Relaxed crystal structures

Ca2InN (Cmcm), relaxed in PBE:
{"group": "Cmcm", "cell": {"a": 3.5, "b": 20.474, "c": 5.003}, "sites": [["Ca", "4c", 0, 0.1225, 0.25], ["Ca", "4c", 0, 0.281, 0.25], ["In", "4c", 0, 0.4601, 0.25], ["N", "4c", 0, 0.6997, 0.25]]}

Sc3TlN (Pm-3m), relaxed in PBE:
{"group": "Pm-3m", "cell": {"a": 4.473}, "sites": [["Sc", "3c", 0, 0.5, 0.5], ["Tl", "1a", 0, 0, 0], ["N", "1b", 0.5, 0.5, 0.5]]}
